Relaxed structures from a DFT study of Si on C's site at the Si core of the Lomer edge dislocation in SiC (F-43m)

They can include metastable forms and reference structures, such as a clean host or a free molecule. Learned potentials proposed many of the starting structures, and made any amorphous part.

The defect in the perfect supercell (C287Si289, charge +1, net moment 1 μB), relaxed in r2SCAN:
576
Lattice="16.0065 -15.0911 0 16.0065 15.0911 0 0 0 12.3218" pbc="T T T"
C 16.014 -13.2 0.002
Si 17.791 -12.573 0.001
C 12.45 -10.684 0.002
C 17.786 -10.688 0
Si 14.229 -10.057 0.001
Si 19.562 -10.062 0
C 8.892 -8.172 0.001
C 14.226 -8.173 0.001
C 19.558 -8.176 0
Si 21.332 -7.551 0.001
Si 10.67 -7.544 0.001
Si 16.003 -7.545 0
C 10.67 -5.659 0
C 16.001 -5.66 0
C 21.331 -5.662 0
Si 7.116 -5.029 0
Si 12.447 -5.031 0
Si 17.777 -5.031 0
Si 23.102 -5.034 0.012
C 7.117 -3.144 0
C 12.447 -3.145 0
C 17.774 -3.145 0
C 23.043 -3.142 0.041
C 28.539 -3.143 0.045
Si 3.568 -2.514 0.001
Si 8.894 -2.516 0
Si 14.223 -2.517 -0.001
Si 19.546 -2.514 0.003
C 3.564 -0.628 0.001
C 8.894 -0.63 0
C 14.226 -0.63 -0.001
C 19.557 -0.628 0.001
C 24.874 -0.559 0.044
C 30.254 -0.622 0.005
Si 0.019 0.007 0.004
Si 5.341 -0.001 0.001
Si 10.672 -0.004 -0.001
Si 16.003 -0.001 -0.001
Si 21.331 0.006 0.006
Si 26.683 0.013 0.013
C 5.338 1.885 0
C 10.672 1.884 -0.001
C 16.005 1.886 -0.001
C 21.338 1.89 0.002
C 26.678 1.895 0.004
Si 7.115 2.509 0
Si 12.451 2.508 -0.001
Si 17.783 2.516 0
Si 23.114 2.526 0.005
Si 28.461 2.524 0.003
C 7.113 4.397 -0.001
C 12.452 4.396 -0.001
C 17.785 4.402 0
C 23.118 4.408 0.001
Si 8.892 5.015 0
Si 14.232 5.027 -0.001
Si 19.562 5.033 0
Si 24.898 5.035 0.002
C 19.564 6.918 0
Si 10.681 7.499 0.01
Si 16.012 7.545 -0.001
Si 21.342 7.549 0
C 10.689 9.402 0.021
C 16.013 9.432 0
C 21.344 9.434 0
Si 12.476 10.058 0
Si 17.794 10.062 0.001
C 17.798 11.949 0.002
Si 14.291 12.581 0.027
Si 24.759 -2.422 0.226
Si 15.121 -12.573 1.542
C 15.117 -10.689 1.541
C 20.454 -10.689 1.54
Si 11.56 -10.056 1.542
Si 16.895 -10.06 1.541
C 11.559 -8.172 1.541
C 16.892 -8.175 1.54
C 22.23 -8.175 1.539
Si 8.003 -7.543 1.541
Si 13.337 -7.545 1.541
Si 18.668 -7.547 1.541
C 8.004 -5.658 1.54
C 13.335 -5.659 1.54
C 18.665 -5.661 1.541
C 24.007 -5.659 1.54
Si 9.781 -5.03 1.54
Si 15.112 -5.031 1.54
Si 20.438 -5.031 1.543
C 4.453 -3.143 1.541
C 9.782 -3.144 1.54
C 15.111 -3.145 1.54
Si 6.23 -2.515 1.541
Si 11.559 -2.517 1.54
Si 16.885 -2.515 1.54
C 0.901 -0.627 1.544
C 6.229 -0.629 1.541
C 11.56 -0.63 1.539
C 16.89 -0.629 1.54
C 27.57 -0.626 1.544
Si 2.678 0.002 1.542
Si 8.006 -0.002 1.54
Si 13.338 -0.003 1.539
Si 18.666 0.002 1.541
Si 29.355 0.004 1.543
C 2.672 1.888 1.541
C 8.005 1.885 1.54
C 13.339 1.883 1.539
C 18.671 1.888 1.54
C 29.347 1.888 1.542
Si 4.45 2.515 1.541
Si 9.783 2.509 1.54
Si 15.117 2.513 1.539
Si 20.447 2.52 1.542
Si 25.786 2.526 1.546
C 9.784 4.397 1.54
C 15.119 4.4 1.539
C 20.451 4.405 1.541
C 25.787 4.408 1.543
Si 6.224 5.028 1.54
Si 11.565 5.014 1.542
Si 16.897 5.03 1.54
Si 22.228 5.037 1.542
C 11.57 6.903 1.547
C 16.898 6.917 1.539
C 22.23 6.921 1.541
Si 8 7.541 1.541
Si 13.349 7.54 1.541
Si 18.677 7.547 1.54
C 13.348 9.428 1.543
C 18.679 9.433 1.541
Si 15.133 10.06 1.544
Si 20.457 10.063 1.541
Si 16.922 12.578 1.55
Si 25.78 -5.031 1.552
C 20.416 -3.143 1.555
C 25.79 -3.141 1.614
Si 22.175 -2.509 1.57
Si 27.579 -2.508 1.552
C 22.217 -0.62 1.552
Si 23.986 0.047 1.574
C 23.998 1.917 1.557
C 15.154 11.947 1.559
C 16.009 -13.204 3.081
Si 17.788 -12.575 3.081
C 12.448 -10.689 3.082
C 17.785 -10.689 3.08
Si 14.227 -10.06 3.081
Si 19.563 -10.061 3.08
C 8.891 -8.171 3.082
C 14.225 -8.175 3.081
C 19.561 -8.174 3.08
Si 10.669 -7.544 3.081
Si 16.002 -7.546 3.081
Si 21.338 -7.546 3.08
C 10.669 -5.659 3.081
C 16 -5.661 3.08
C 21.337 -5.658 3.08
Si 7.116 -5.029 3.081
Si 12.446 -5.031 3.08
Si 17.775 -5.031 3.081
Si 23.112 -5.028 3.083
C 7.118 -3.143 3.08
C 12.446 -3.145 3.08
C 17.767 -3.144 3.084
C 23.108 -3.139 3.088
C 28.466 -3.145 3.085
Si 3.57 -2.514 3.083
Si 8.895 -2.516 3.08
Si 14.221 -2.517 3.079
Si 19.536 -2.512 3.088
Si 24.89 -2.507 3.12
C 3.564 -0.628 3.082
C 8.895 -0.63 3.08
C 14.225 -0.631 3.079
C 19.551 -0.625 3.084
C 24.891 -0.619 3.092
C 30.24 -0.629 3.082
Si 0.008 0.002 3.082
Si 5.341 0 3.081
Si 10.672 -0.004 3.08
Si 16.001 0 3.08
Si 21.325 0.011 3.088
Si 26.676 0.005 3.086
C 5.339 1.887 3.08
C 10.673 1.884 3.08
C 16.005 1.886 3.079
C 21.335 1.895 3.085
C 26.676 1.889 3.083
Si 7.116 2.513 3.08
Si 12.452 2.508 3.079
Si 17.782 2.517 3.08
Si 23.109 2.536 3.091
Si 28.457 2.518 3.082
C 7.115 4.401 3.079
C 12.454 4.395 3.08
C 17.785 4.402 3.08
C 23.115 4.415 3.086
Si 8.893 5.026 3.08
Si 14.232 5.026 3.079
Si 19.562 5.034 3.081
Si 24.896 5.037 3.083
C 8.894 6.916 3.078
C 14.234 6.913 3.08
C 19.565 6.918 3.08
Si 10.674 7.539 3.081
Si 16.013 7.543 3.081
Si 21.342 7.55 3.081
C 10.676 9.428 3.078
C 16.015 9.429 3.082
C 21.345 9.434 3.08
Si 12.457 10.059 3.08
Si 17.795 10.061 3.082
C 17.802 11.947 3.086
Si 14.243 12.576 3.085
Si 15.119 -12.575 4.621
C 15.117 -10.69 4.621
C 20.454 -10.689 4.62
Si 11.559 -10.059 4.622
Si 16.895 -10.061 4.621
C 11.558 -8.174 4.621
C 16.893 -8.175 4.62
C 22.231 -8.174 4.619
Si 8.002 -7.542 4.622
Si 13.336 -7.546 4.621
Si 18.67 -7.546 4.62
C 8.004 -5.657 4.621
C 13.334 -5.661 4.621
C 18.667 -5.659 4.62
C 24.009 -5.659 4.618
Si 9.781 -5.03 4.621
Si 15.11 -5.032 4.62
Si 20.442 -5.029 4.619
Si 25.789 -5.034 4.616
C 4.457 -3.143 4.621
C 9.782 -3.144 4.621
C 15.106 -3.146 4.62
C 20.437 -3.142 4.621
C 25.792 -3.147 4.622
Si 6.232 -2.515 4.621
Si 11.559 -2.517 4.62
Si 16.878 -2.515 4.62
Si 22.211 -2.509 4.62
Si 27.574 -2.515 4.622
C 0.895 -0.629 4.621
C 6.23 -0.628 4.621
C 11.56 -0.631 4.62
C 16.887 -0.628 4.621
C 22.221 -0.623 4.624
C 27.567 -0.629 4.623
Si 2.675 0.001 4.621
Si 8.007 -0.001 4.62
Si 13.338 -0.004 4.62
Si 18.662 0.005 4.621
Si 23.997 0.014 4.624
Si 29.35 0.001 4.622
C 2.671 1.887 4.621
C 8.006 1.886 4.62
C 13.341 1.881 4.619
C 18.668 1.89 4.622
C 24.003 1.896 4.625
C 29.346 1.886 4.622
Si 4.449 2.515 4.62
Si 9.784 2.511 4.619
Si 15.117 2.512 4.62
Si 20.444 2.523 4.623
Si 25.785 2.52 4.623
C 9.784 4.399 4.618
C 15.12 4.399 4.619
C 20.449 4.407 4.622
C 25.786 4.404 4.622
Si 6.224 5.029 4.619
Si 11.564 5.023 4.617
Si 16.898 5.029 4.62
Si 22.226 5.041 4.623
C 11.566 6.911 4.616
C 16.9 6.915 4.62
C 22.229 6.923 4.623
Si 8.002 7.543 4.618
Si 13.345 7.542 4.618
Si 18.678 7.546 4.621
C 13.345 9.429 4.618
C 18.681 9.431 4.621
Si 15.126 10.059 4.62
Si 20.459 10.062 4.621
C 15.128 11.945 4.621
Si 16.909 12.576 4.621
Si 24.889 -2.512 6.122
C 16.009 -13.205 6.161
Si 17.788 -12.575 6.161
C 12.448 -10.69 6.162
C 17.785 -10.69 6.161
Si 14.227 -10.061 6.161
Si 19.563 -10.062 6.16
C 8.891 -8.172 6.162
C 14.225 -8.175 6.161
C 19.561 -8.175 6.16
Si 10.669 -7.544 6.161
Si 16.002 -7.547 6.16
Si 21.337 -7.547 6.158
C 10.669 -5.659 6.161
C 16 -5.661 6.16
C 21.336 -5.659 6.159
Si 7.116 -5.029 6.162
Si 12.446 -5.031 6.161
Si 17.774 -5.031 6.159
Si 23.111 -5.031 6.153
C 7.118 -3.144 6.161
C 12.446 -3.145 6.161
C 17.767 -3.145 6.157
C 23.108 -3.142 6.155
C 28.466 -3.147 6.158
Si 3.57 -2.514 6.159
Si 8.895 -2.516 6.161
Si 14.221 -2.517 6.161
Si 19.536 -2.513 6.153
C 3.564 -0.628 6.16
C 8.895 -0.63 6.16
C 14.225 -0.631 6.161
C 19.552 -0.626 6.16
C 24.893 -0.624 6.16
C 30.24 -0.63 6.162
Si 0.008 0.001 6.161
Si 5.341 0 6.16
Si 10.672 -0.004 6.16
Si 16.001 0 6.161
Si 21.325 0.009 6.157
Si 26.677 0.003 6.161
C 5.339 1.887 6.16
C 10.673 1.883 6.159
C 16.005 1.886 6.161
C 21.335 1.893 6.162
C 26.676 1.887 6.163
Si 7.116 2.513 6.159
Si 12.452 2.507 6.158
Si 17.781 2.517 6.162
Si 23.11 2.53 6.158
Si 28.457 2.517 6.162
C 7.115 4.401 6.159
C 12.455 4.392 6.154
C 17.784 4.402 6.162
C 23.116 4.411 6.162
Si 8.893 5.025 6.157
Si 14.232 5.025 6.158
Si 19.562 5.034 6.163
Si 24.897 5.035 6.162
C 8.894 6.914 6.157
C 14.234 6.912 6.156
C 19.564 6.919 6.162
Si 10.675 7.535 6.151
Si 16.013 7.543 6.158
Si 21.342 7.55 6.163
C 10.677 9.424 6.151
C 16.015 9.429 6.157
C 21.344 9.434 6.162
Si 12.458 10.057 6.156
Si 17.795 10.061 6.159
C 17.802 11.947 6.157
Si 14.243 12.575 6.158
C 25.791 -3.151 7.634
Si 15.121 -12.574 7.702
C 15.117 -10.689 7.701
C 20.453 -10.69 7.7
Si 11.56 -10.058 7.701
Si 16.895 -10.061 7.7
C 11.558 -8.173 7.701
C 16.892 -8.175 7.7
C 22.229 -8.177 7.699
Si 8.002 -7.543 7.702
Si 13.336 -7.545 7.701
Si 18.667 -7.548 7.699
C 8.003 -5.658 7.702
C 13.335 -5.66 7.701
C 18.664 -5.662 7.699
C 24.006 -5.663 7.695
Si 9.781 -5.03 7.701
Si 15.111 -5.031 7.701
Si 20.436 -5.033 7.695
Si 25.783 -5.045 7.677
C 4.453 -3.143 7.701
C 9.782 -3.145 7.701
C 15.11 -3.145 7.701
C 20.415 -3.146 7.688
Si 6.23 -2.515 7.701
Si 11.559 -2.517 7.701
Si 16.885 -2.515 7.7
Si 22.172 -2.512 7.67
Si 27.581 -2.511 7.693
C 0.9 -0.627 7.699
C 6.229 -0.629 7.701
C 11.56 -0.631 7.701
C 16.89 -0.629 7.701
C 22.218 -0.624 7.697
C 27.57 -0.63 7.702
Si 2.677 0.002 7.7
Si 8.006 -0.003 7.7
Si 13.337 -0.004 7.701
Si 18.665 0.002 7.702
Si 23.987 0.031 7.677
Si 29.355 0.003 7.702
C 2.672 1.888 7.7
C 8.005 1.884 7.699
C 13.339 1.883 7.7
C 18.671 1.888 7.702
C 24.002 1.905 7.698
C 29.347 1.887 7.702
Si 4.449 2.514 7.7
Si 9.783 2.507 7.698
Si 15.117 2.513 7.701
Si 20.447 2.52 7.703
Si 25.788 2.522 7.701
C 9.784 4.395 7.697
C 15.118 4.4 7.7
C 20.451 4.404 7.703
C 25.787 4.405 7.702
Si 6.223 5.026 7.698
Si 11.567 5.01 7.691
Si 16.897 5.03 7.701
Si 22.228 5.036 7.703
C 11.573 6.892 7.681
C 16.898 6.917 7.701
C 22.23 6.92 7.703
Si 7.999 7.537 7.694
Si 13.349 7.537 7.694
Si 18.677 7.547 7.702
C 13.349 9.426 7.693
C 18.679 9.433 7.701
Si 15.133 10.059 7.695
Si 20.457 10.063 7.702
C 15.153 11.946 7.685
Si 16.922 12.578 7.693
Si 24.751 -2.454 9.007
C 16.014 -13.2 9.242
Si 17.791 -12.574 9.241
C 12.449 -10.686 9.242
C 17.785 -10.689 9.241
Si 14.229 -10.058 9.242
Si 19.561 -10.063 9.24
C 8.891 -8.173 9.242
C 14.226 -8.173 9.241
C 19.557 -8.177 9.239
Si 21.33 -7.553 9.236
Si 10.67 -7.545 9.242
Si 16.003 -7.545 9.241
C 10.67 -5.659 9.242
C 16.001 -5.66 9.241
C 21.327 -5.665 9.237
Si 7.116 -5.029 9.242
Si 12.447 -5.031 9.241
Si 17.776 -5.031 9.241
Si 23.097 -5.043 9.222
C 7.117 -3.144 9.242
C 12.447 -3.145 9.241
C 17.774 -3.145 9.241
C 23.041 -3.149 9.204
C 28.536 -3.146 9.201
Si 3.568 -2.514 9.241
Si 8.894 -2.517 9.241
Si 14.223 -2.517 9.241
Si 19.546 -2.514 9.24
C 3.563 -0.628 9.241
C 8.894 -0.63 9.241
C 14.226 -0.631 9.241
C 19.557 -0.628 9.242
C 24.884 -0.588 9.225
C 30.253 -0.623 9.24
Si 0.018 0.006 9.24
Si 5.341 -0.001 9.241
Si 10.672 -0.004 9.241
Si 16.002 -0.001 9.242
Si 21.331 0.005 9.242
Si 26.689 0.006 9.238
C 5.338 1.885 9.241
C 10.672 1.883 9.24
C 16.005 1.886 9.241
C 21.338 1.889 9.243
C 26.678 1.89 9.243
Si 7.115 2.509 9.239
Si 12.451 2.508 9.24
Si 17.782 2.516 9.242
Si 23.114 2.524 9.244
Si 28.461 2.522 9.242
C 7.113 4.396 9.239
C 12.452 4.395 9.238
C 17.784 4.402 9.242
C 23.118 4.407 9.243
Si 8.892 5.013 9.236
Si 14.231 5.026 9.239
Si 19.562 5.033 9.243
Si 24.897 5.034 9.243
C 8.892 6.904 9.236
C 14.231 6.914 9.239
C 19.564 6.918 9.242
Si 10.686 7.49 9.213
Si 16.012 7.545 9.24
Si 21.342 7.549 9.242
C 10.696 9.376 9.196
C 16.013 9.432 9.24
C 21.344 9.434 9.242
Si 12.476 10.053 9.234
Si 17.793 10.062 9.241
C 17.798 11.948 9.24
Si 14.289 12.579 9.217
Si 15.132 -12.561 10.783
C 15.122 -10.681 10.782
C 20.448 -10.695 10.781
Si 11.56 -10.058 10.783
Si 16.899 -10.056 10.782
C 11.559 -8.173 10.782
C 16.894 -8.172 10.781
C 22.211 -8.194 10.779
Si 8.003 -7.543 10.782
Si 13.337 -7.545 10.782
Si 18.669 -7.546 10.781
C 8.004 -5.658 10.782
C 13.336 -5.66 10.781
C 18.667 -5.66 10.781
C 23.964 -5.708 10.776
Si 25.78 -5.325 10.753
Si 9.781 -5.03 10.782
Si 15.112 -5.031 10.781
Si 20.441 -5.031 10.781
C 4.453 -3.143 10.782
C 9.782 -3.144 10.781
C 15.111 -3.145 10.781
C 20.437 -3.145 10.782
Si 25.798 -3.122 10.796
Si 6.23 -2.515 10.782
Si 11.559 -2.517 10.781
Si 16.886 -2.516 10.781
Si 22.206 -2.509 10.786
Si 27.843 -2.434 10.785
C 0.9 -0.626 10.783
C 6.228 -0.629 10.781
C 11.56 -0.63 10.781
C 16.892 -0.629 10.781
C 22.224 -0.627 10.784
C 27.613 -0.568 10.786
Si 2.678 0.001 10.782
Si 8.006 -0.003 10.781
Si 13.338 -0.004 10.781
Si 18.668 0.001 10.782
Si 23.994 0.011 10.791
Si 29.388 0.04 10.784
C 2.671 1.887 10.782
C 8.005 1.884 10.781
C 13.339 1.883 10.781
C 18.672 1.887 10.782
C 24.006 1.894 10.784
C 29.363 1.912 10.783
Si 4.448 2.511 10.781
Si 9.783 2.507 10.78
Si 15.117 2.513 10.781
Si 20.448 2.519 10.783
Si 25.787 2.52 10.784
C 9.783 4.397 10.78
C 15.118 4.4 10.78
C 20.451 4.404 10.783
C 25.787 4.404 10.783
Si 6.217 5.013 10.78
Si 11.565 5.014 10.779
Si 16.897 5.03 10.781
Si 22.229 5.036 10.783
C 11.565 6.906 10.777
C 16.898 6.917 10.781
C 22.231 6.92 10.782
Si 7.976 7.493 10.777
Si 13.347 7.54 10.779
Si 18.677 7.547 10.782
C 13.347 9.43 10.779
C 18.678 9.433 10.782
Si 15.132 10.062 10.781
Si 20.457 10.062 10.782
C 15.14 11.95 10.783
Si 16.917 12.579 10.782
C 8.891 6.908 12.32
C 14.231 6.915 12.32
